Relaxed structures: amorphous Nb33Al29Ti20Ge18 oxide

A learned potential made each cell by melting and quenching, and DFT then relaxed it at 0 K.

A cell of the glass, with its volume free (Al9Ge6Nb11O67Ti7), relaxed in r2SCAN+rVV10:
100
Lattice="10.8196 0 0 0 10.8196 0 0 0 10.8196" pbc="T T T"
O 2.627 7.605 0.011
O 8.608 2.28 0.055
O 3.976 3.808 0.226
O 0.071 6.763 0.178
O 4.996 9.709 0.227
O 8.983 4.771 0.549
Nb 9.179 0.709 0.707
O 5.125 6.438 0.741
O 8.18 7.763 0.661
O 2.308 10.335 0.836
Al 1.273 6.874 1.446
O 5.005 1.346 1.462
O 2.393 5.508 1.45
Nb 1.274 1.057 1.593
O 7.744 10.481 1.577
O 1.871 2.767 1.658
Ti 5.534 10.25 2.041
O 6.925 3.008 2.058
Ge 8.241 8.798 2.13
O 10.032 8.983 2.093
O 10.303 1.124 2.219
Ti 8.118 4.387 2.223
Al 5.715 6.863 2.352
O 6.43 8.538 2.441
O 1.641 8.279 2.524
Al 2.518 4.153 2.568
O 7.146 5.836 2.551
O 0.085 6.375 2.81
O 4.112 9.675 2.776
O 4.198 3.724 2.941
O 2.03 0.491 3.213
Nb 5.532 2.513 3.268
O 9.372 4.079 3.412
O 4.271 7.077 3.371
O 6.169 0.491 3.686
Ti 3.084 8.329 3.697
O 8.609 8.096 3.787
Nb 10.702 8.099 3.802
O 1.517 4.402 4.023
Al 10.65 5.04 4.114
O 10.815 10.124 4.212
O 4.169 1.67 4.594
O 6.483 3.358 4.627
O 1.652 7.389 4.78
Nb 2.669 0.77 4.972
O 9.81 6.352 5.026
Al 8.099 6.979 5.035
O 6.555 6.172 5.059
O 2.999 9.622 5.161
O 8.068 10.178 5.298
O 1.544 2.164 5.417
Ge 6.415 10.72 5.377
O 9.491 1.692 5.83
Ge 6.729 4.636 5.816
Nb 9.924 10.591 5.764
Ge 1.808 3.879 5.9
O 10.589 8.545 5.944
O 0.021 4.246 6.043
O 3.259 4.847 6.073
O 5.423 9.548 6.165
O 8.418 4.561 6.344
O 6.313 1.287 6.483
Ge 1.304 7.756 6.49
O 8.246 7.343 6.734
Al 3.77 9.6 6.877
O 0.574 0.072 6.969
O 3.22 0.528 6.988
Ti 9.638 3.01 7.002
O 5.729 4.13 7.157
Ti 9.7 6 7.208
O 0.642 6.384 7.341
O 2.657 8.296 7.362
O 9.218 10.034 7.638
O 2.206 3.292 7.668
Al 3.888 4.376 7.68
Ti 6.218 2.266 7.934
Al 8.332 8.552 7.998
O 8 2.725 8.084
Al 2.922 1.77 8.184
O 10.446 1.967 8.359
O 4.416 2.717 8.443
O 9.641 4.655 8.562
O 4.2 9.576 8.696
Nb 10.613 0.132 8.799
O 9.446 7.391 8.778
O 6.921 8.825 8.926
O 3.845 5.521 9.016
O 1.299 9.781 9.248
O 6.01 0.848 9.329
Ge 5.762 9.929 9.454
O 7.513 5.648 9.589
Nb 8.086 3.92 9.713
O 3.14 1.25 9.894
O 6.323 3.232 9.919
O 9.159 10.365 10.021
Nb 2.835 9.356 10.228
Nb 9.158 6.603 10.487
Nb 4.671 2.235 10.572
O 0.256 0.878 10.683
Ti 3.711 5.788 10.769

A cell of the glass, with its volume free (Al10Ge6Nb10O64Ti6), relaxed in r2SCAN+rVV10:
96
Lattice="10.517 0 0 0 10.517 0 0 0 10.517" pbc="T T T"
Ge 7.224 5.184 0.191
O 1.91 2.851 0.307
O 6.793 3.517 0.355
Nb 0.042 6.809 0.441
O 4.216 8.765 0.426
Al 2.554 9.333 0.433
O 4.567 1.457 0.586
O 5.896 6.211 0.744
O 1.388 8.041 0.655
O 4.384 3.88 0.995
O 10.226 1.727 1.097
O 8.562 5.534 1.234
O 7.704 9.053 1.163
O 1.99 0.151 1.347
O 7.07 1.364 1.332
O 0.676 5.17 1.379
Al 4.207 5.621 1.372
Nb 5.921 8.268 1.356
Ti 5.699 2.457 1.769
Nb 0.681 0.89 2.443
O 4.514 7.131 2.429
O 5.463 9.638 2.538
O 9.772 7.352 2.555
Al 8.59 8.963 2.682
O 10.31 9.668 2.673
O 3.063 5.307 2.802
Ti 1.179 4.747 2.989
Al 8.603 6.003 2.963
O 7.334 7.548 3.068
O 5.963 3.918 3.173
O 1.34 2.941 3.285
O 5.409 1.646 3.568
O 2.412 8.604 3.566
O 9.888 4.841 3.692
Ge 3.178 6.935 3.651
O 7.874 10.316 3.692
Ti 0.52 8.147 3.849
O 2.117 0.746 3.968
O 10.191 1.245 4.143
O 1.387 6.449 4.109
Ti 5.956 10.387 4.08
O 8.07 2.806 4.458
O 7.815 5.648 4.583
Al 8.551 1.053 4.844
Nb 6.188 3.066 4.797
Al 7.353 7.363 4.911
Al 2.468 9.861 5.025
O 4.309 9.96 5.048
O 9.05 8.012 5.106
Nb 1.273 2.1 5.183
O 4.077 7.051 5.183
O 6.356 8.84 5.221
O 0.704 9.221 5.261
Ti 9.172 4.364 5.366
O 6.807 1.057 5.632
O 2.487 3.456 5.775
O 10.299 3.005 5.887
O 5.232 4.479 5.903
Nb 4.743 8.426 6.284
O 9.17 0.293 6.363
O 4.796 2.134 6.357
O 1.891 0.746 6.476
O 6.486 6.916 6.53
O 7.616 3.954 6.618
O 10.095 5.521 6.589
O 2.851 8.984 6.639
Nb 9.527 9.067 6.703
Ti 3.845 3.556 6.994
Al 5.885 0.974 7.167
Nb 6.548 5.264 7.354
O 2.482 5.493 7.557
O 5.269 9.916 7.677
Ge 0.725 5.14 7.839
Ge 1.838 10.057 7.848
O 0.501 8.912 7.89
O 8.262 8.66 7.95
O 4.372 7.578 8.214
O 0.819 3.478 8.34
O 4.882 4.893 8.321
O 6.507 1.737 8.605
O 3.549 2.755 8.645
Ge 3.615 6.093 8.786
O 0.898 0.762 8.937
O 7.453 5.547 8.998
Al 4.704 9.087 9.202
O 2.959 9.775 9.211
O 0.439 6.031 9.295
O 9.098 2.912 9.57
O 8.525 0.159 9.746
Al 8.045 8.973 9.75
Nb 0.423 2.291 9.77
O 6.296 8.652 9.871
Nb 7.693 1.76 10.041
O 9.206 7.761 10.247
Ge 3.597 2.734 10.401
O 3.228 6.031 10.432

A cell of the glass, with its volume free (Al9Ge6Nb11O67Ti7), relaxed in r2SCAN+rVV10:
100
Lattice="10.7169 0 0 0 10.7169 0 0 0 10.7169" pbc="T T T"
O 7.696 1.525 0.068
O 4.286 3.284 0.106
Nb 10.664 9.204 0.079
Nb 3.051 10.264 0.058
Al 8.785 6.539 0.63
O 6.505 9.652 0.603
Ge 6.226 0.682 0.807
Ge 9.186 1.008 0.891
Al 3.199 6.821 1.048
O 10.125 7.718 0.961
O 4.878 7.306 1.106
O 1.48 9.544 1.098
O 9.147 9.987 1.205
Ge 1.577 4.146 1.367
O 3.109 5.086 1.478
O 7.363 7.435 1.458
O 3.916 10.048 1.7
Nb 4.775 3.754 1.812
O 5.994 5.123 1.763
O 5.473 1.915 1.889
O 8.695 5.207 1.861
O 9.688 2.12 2.084
O 0.555 5.312 2.138
O 1.782 2.609 2.17
Ti 7.446 9.155 2.427
O 7.113 0.335 2.494
O 2.506 7.644 2.484
Ge 5.904 6.853 2.618
Al 3.107 9.276 3.105
O 5.909 8.608 3.168
O 2.199 0.059 3.4
O 3.794 3.525 3.437
Ti 1.276 6.462 3.36
Nb 8.091 4.814 3.506
O 6.825 3.326 3.55
O 4.55 6.212 3.714
Ti 6.463 1.561 3.809
Nb 2.495 1.781 3.786
Al 9.817 2.1 3.812
O 7.054 6.31 3.922
O 8.554 8.764 3.858
O 0.002 7.385 4.056
O 4.511 1.235 4.227
O 8.453 1.195 4.448
O 9.417 3.703 4.402
O 0.651 1.788 4.547
O 2.007 5.303 4.565
O 3.351 8.863 4.78
Nb 3.848 5.11 5
O 9.017 5.836 5.174
Nb 9.208 7.765 5.301
O 6.388 1.411 5.685
O 2.728 2.149 5.737
O 4.907 3.708 5.805
Ti 4.609 1.957 6.046
Al 9.481 4.399 6.219
O 7.973 9.8 6.232
Ti 8.235 0.874 6.279
O 5.612 8.026 6.304
O 10.627 8.402 6.334
Ge 4.119 8.858 6.301
O 0.316 3.595 6.5
Ti 0.888 1.965 6.585
O 3.74 6.05 6.561
O 8.232 3.191 6.836
O 1.471 10.613 6.846
O 9.913 1.122 6.907
O 4.541 10.49 7.005
O 8.258 7.461 7.105
Al 6.988 8.649 7.123
O 2.827 8.202 7.456
O 9.578 5.346 7.73
Nb 1.111 9.104 7.663
O 4.696 1.944 7.995
O 7.205 1.059 8.125
O 1.772 2.257 8.3
O 1.354 5.635 8.3
Ge 5.592 0.268 8.441
Nb 3.088 6.162 8.48
Al 9.102 6.85 8.609
Nb 8.076 2.796 8.682
O 3.615 4.38 8.682
O 6.421 9.347 8.654
O 10.229 8.388 8.969
Al 10.687 4.739 9.067
O 5.061 6.838 9.139
Ti 3.521 2.662 9.239
O 9.957 3.025 9.218
O 7.074 4.004 9.367
O 1.522 9.729 9.448
Al 0.793 2.066 9.794
O 7.755 7.248 9.791
O 4.177 9.151 9.873
O 5.051 0.79 10.115
O 9.757 5.83 10.066
O 2.57 6.909 10.18
Nb 5.986 7.959 10.218
O 10.472 0.737 10.404
O 2.47 1.384 10.424
O 1.167 3.78 10.428

A cell of the glass, with its volume free (Al10Ge6Nb12O69Ti6), relaxed in r2SCAN+rVV10:
103
Lattice="10.9409 0 0 0 10.9409 0 0 0 10.9409" pbc="T T T"
O 1.045 0.172 0.152
O 5.887 4.907 0.19
Al 4.334 5.74 0.162
O 0.443 4.83 0.417
O 9.671 9.324 0.514
O 1.889 2.572 0.604
O 7.241 7.446 0.648
Al 7.465 5.665 0.73
Al 8.849 2.584 1.009
O 1.383 8.122 1.138
O 8.596 4.338 1.243
O 5.648 2.518 1.369
O 3.074 0.739 1.576
O 9.792 6.729 1.606
Al 10.637 8.245 1.638
Ge 4.251 10.318 1.744
O 4.04 6.064 1.818
Nb 0.953 1.481 1.937
O 10.532 2.84 1.921
Nb 10.307 5.01 2.15
O 3.967 8.608 2.086
O 8.122 1.535 2.26
O 10.491 0.296 2.456
O 6.761 5.844 2.512
O 5.65 10.887 2.548
Ge 2.209 8.323 2.653
Ti 6.278 1.759 2.784
Nb 5.215 6.829 3.076
O 0.886 5.201 3.193
O 0.276 8.491 3.318
O 2.292 10.03 3.339
O 6.215 8.417 3.487
O 1.71 1.975 3.596
O 6.596 3.328 3.803
O 9.153 5.021 3.799
Nb 9.131 0.67 3.887
O 2.831 7.171 3.897
O 8.853 9.217 3.986
O 3.346 4.132 4.067
Al 2.274 5.521 4.152
O 4.723 1.491 4.289
Ti 7.161 4.899 4.266
O 7.31 0.597 4.489
O 5.422 5.862 4.619
O 9.533 2.207 4.694
Nb 3.183 2.435 4.697
Ge 7.464 8.376 4.703
Ge 10.43 8.848 4.927
Ge 2.616 9.965 5.04
O 7.955 6.773 5.066
O 10.432 10.715 5.176
O 4.254 9.507 5.258
Nb 5.71 10.815 5.442
O 10.722 7.069 5.474
Al 9.394 5.734 5.577
O 2.513 0.618 5.729
O 1.398 8.906 5.758
O 1.899 5.513 5.93
O 7.95 4.293 5.999
O 6.809 9.333 6.027
O 10.475 4.35 6.073
Al 9.291 2.953 6.37
O 2.693 2.92 6.506
Nb 1.474 7.215 6.745
O 9.575 9.009 6.679
O 5.256 0.745 6.851
O 8.904 1.236 7.01
Ti 1.084 3.981 6.979
Al 9.953 10.722 7.068
O 0.326 2.292 7.226
O 3.249 7.545 7.337
O 9.011 6.18 7.358
Nb 1.897 1.126 7.567
O 0.717 10.71 7.573
O 6.186 6.431 7.723
Al 9.556 7.731 7.919
O 8.859 3.36 8.204
Nb 7.592 5.001 8.206
O 0.391 7.494 8.162
Nb 4.904 7.594 8.298
O 1.134 4.79 8.528
O 5.518 9.332 8.529
O 6.154 3.837 8.692
O 2.94 0.069 8.813
O 6.879 0.91 8.777
O 9.603 10.819 8.949
Nb 8.541 1.597 9.001
O 1.992 2.294 9.203
O 8.533 8.275 9.158
Ti 5.707 10.721 9.693
O 8.025 5.537 9.852
O 4.467 7.084 9.969
O 4.668 1.705 10.057
Ti 1.6 4.058 10.257
Ti 5.855 3.159 10.429
O 3.276 4.6 10.384
Nb 2.88 1.029 10.494
O 7.593 2.607 10.559
Al 10.34 10.792 10.584
O 9.645 1.482 10.745
Ge 8.068 8.672 10.743
O 7.023 10.109 10.755
O 4.264 10.306 10.882

A cell of the glass, with its volume free (Al10Ge6Nb10O66Ti7), relaxed in r2SCAN+rVV10:
99
Lattice="10.8167 0 0 0 10.8167 0 0 0 10.8167" pbc="T T T"
Al 7.438 0.495 0.114
O 0.335 0.374 0.172
O 10.252 6.178 0.273
O 10.651 3.527 0.583
O 6.399 9.977 0.581
Nb 1.959 0.84 0.886
O 4.774 2.966 1.064
O 8.026 7.003 1.227
O 1.67 7.664 1.223
O 8.408 0.658 1.529
O 5.519 6.248 1.555
Ge 0.385 6.535 1.689
O 2.122 2.556 1.903
O 2.49 10.267 1.866
Al 0.497 3.361 2.156
Al 3.766 3.19 2.389
O 0.996 5.059 2.542
Al 2.23 8.693 2.699
O 3.656 4.929 2.803
Ge 8.336 7.148 2.988
O 10.274 7.278 2.993
O 8.463 8.922 2.985
O 3.965 8.517 3.118
Nb 7.916 10.682 3.127
O 6.592 1.476 3.216
O 10.491 2.389 3.232
Ti 5.393 5.709 3.239
O 6.188 4.181 3.553
O 8.619 5.507 3.55
Al 2.314 5.558 3.716
O 0.805 9.459 3.702
O 1.898 7.237 3.795
O 6.611 7.183 3.776
O 4.17 2.483 3.929
O 6.225 9.954 3.878
Nb 5.23 8.54 4.412
O 8.906 0.532 4.48
Nb 6.23 2.535 4.579
O 2.684 0.325 4.776
Al 9.813 2.125 4.789
Ti 0.287 7.882 4.766
O 4.511 6.428 4.895
O 8.088 2.975 5.031
Al 8.78 4.649 5.02
Ti 1.047 10.679 5.121
O 2.454 4.689 5.212
Al 3.605 1.654 5.362
O 10.356 3.912 5.434
O 9.413 8.116 5.469
O 5.267 1.142 5.792
O 0.17 1.241 5.776
O 0.549 6.431 5.85
O 5.099 3.762 6.015
O 4.557 9.173 6.024
O 8.036 5.532 6.32
O 1.257 9.137 6.254
Ti 0.886 4.793 6.39
Nb 4.215 5.249 6.396
O 7.063 9.103 6.439
O 2.737 2.297 6.763
Ge 8.616 8.462 6.997
Nb 5.81 10.434 7.091
O 7.18 0.794 7.475
O 2.7 5.024 7.605
O 5.522 5.89 7.627
O 9.707 9.639 7.741
Ti 2.276 9.344 7.818
O 3.544 10.785 7.793
O 7.3 3.471 7.895
O 0.064 4.872 7.986
Nb 7.342 5.279 7.999
O 8.329 7.288 8.275
O 3.065 7.808 8.25
O 1.048 0.4 8.386
Nb 2.498 1.58 8.458
Al 7.897 1.919 8.66
O 5.681 9.728 8.802
O 9.465 2.743 9.014
O 4.008 3.169 9.175
O 1.519 3.138 9.33
Ge 2.769 4.531 9.326
O 1.26 8.903 9.415
Nb 10.279 10.166 9.466
O 8.67 0.389 9.632
O 8.633 5.257 9.566
Nb 10.342 4.182 9.689
O 6.682 1.84 10.042
O 6.238 4.589 10.026
O 1.562 5.734 9.972
O 6.392 7.376 10.045
Ti 2.446 7.473 10.03
O 3.844 5.87 10.106
O 3.104 0.867 10.284
Al 5.406 3.029 10.313
Ge 5.516 8.938 10.349
Ti 8.713 7.053 10.416
O 9.544 8.73 10.378
Ge 5.485 5.985 10.687
O 3.906 8.433 10.757

A cell of the glass, with its volume free (Al9Ge6Nb11O67Ti7), relaxed in r2SCAN+rVV10:
100
Lattice="10.88 0 0 0 10.88 0 0 0 10.88" pbc="T T T"
O 1.014 4.362 0.071
Ti 10.83 5.923 0.44
Ti 7.991 4.843 0.52
O 4.32 7.69 0.464
O 3.762 4.907 0.948
Ti 5.096 6.184 1.003
O 9.832 7.699 1.05
Al 8.095 8.017 1.186
Nb 6.591 10.532 1.211
O 0.76 0.372 1.364
O 2.534 2.289 1.389
O 9.515 4.955 1.393
Ti 0.032 9.287 1.411
Nb 2.16 4.097 1.484
O 7.218 6.509 1.46
O 4.847 10.717 2.034
O 7.236 1.09 2.132
O 6.839 4.145 2.119
O 1.13 5.851 2.064
O 1.426 8.44 2.155
O 7.297 9.17 2.252
Ti 1.403 1.399 2.7
O 5.166 6.353 2.839
O 9.993 9.826 2.793
O 0.689 3.121 2.879
Al 7.022 2.586 2.952
Ge 6.668 5.543 3.234
O 5.263 2.423 3.439
Ge 4.572 0.752 3.485
Nb 1.168 7.154 3.561
O 2.858 0.931 3.694
O 2.842 4.158 3.68
O 8.287 5.729 3.807
O 8.393 2.714 4.018
O 10.213 7.728 4.24
Al 1.14 4.004 4.337
O 2.793 6.89 4.322
O 0.379 0.565 4.362
Al 10.598 9.675 4.46
O 0.318 5.521 4.637
O 5.96 4.665 4.714
O 1.344 8.827 4.845
O 5.298 0.026 4.905
Nb 4.322 3.79 4.855
Nb 9.34 6.325 5.211
O 7.717 7.497 5.535
Ge 8.457 2.778 5.725
O 1.215 2.961 5.697
O 9.518 9.879 5.8
Ge 0.553 1.379 5.913
O 4.292 2.282 5.868
O 4.782 7.716 5.985
Nb 2.849 8.115 5.976
O 8.982 4.429 6.125
O 6.929 2.045 6.155
O 3.4 4.739 6.306
O 9.747 1.755 6.524
Nb 5.526 0.867 6.642
O 3.128 9.786 6.64
Nb 6.446 7.849 6.822
O 9.609 6.532 7.091
O 6.237 9.912 7.055
O 2.155 6.968 7.224
O 1.089 0.549 7.309
Ge 9.539 9.403 7.439
O 6.566 6.08 7.594
Nb 2.532 4.996 7.928
O 0.183 8.76 7.856
O 4.056 0.905 7.991
O 8.089 8.531 8.036
O 0.568 4.688 8.061
Nb 9.623 4.894 8.134
Al 2.557 10.74 8.053
O 8.772 3.196 8.328
O 6.548 0.974 8.389
Al 9.566 1.602 8.416
O 8.903 10.803 8.399
O 5.849 3.532 8.478
O 2.933 3.421 8.768
Ge 5.622 5.214 8.79
O 3.973 5.895 8.847
O 5.681 8.273 8.774
O 2.665 9.134 9.104
Nb 7.045 10.012 9.073
Al 0.997 8.467 9.344
Al 3.597 1.919 9.434
O 2.324 0.748 9.705
O 10.579 1.687 9.755
Ti 6.516 2.287 9.796
O 9.204 5.536 9.865
Ti 4.33 8.726 9.868
O 0.897 6.925 10.117
O 5.269 10.179 10.335
O 6.208 5.532 10.418
O 0.304 9.719 10.397
Al 0.759 0.584 10.464
O 7.402 0.57 10.5
O 4.93 2.116 10.552
O 7.602 9.017 10.669
O 7.735 3.193 10.801
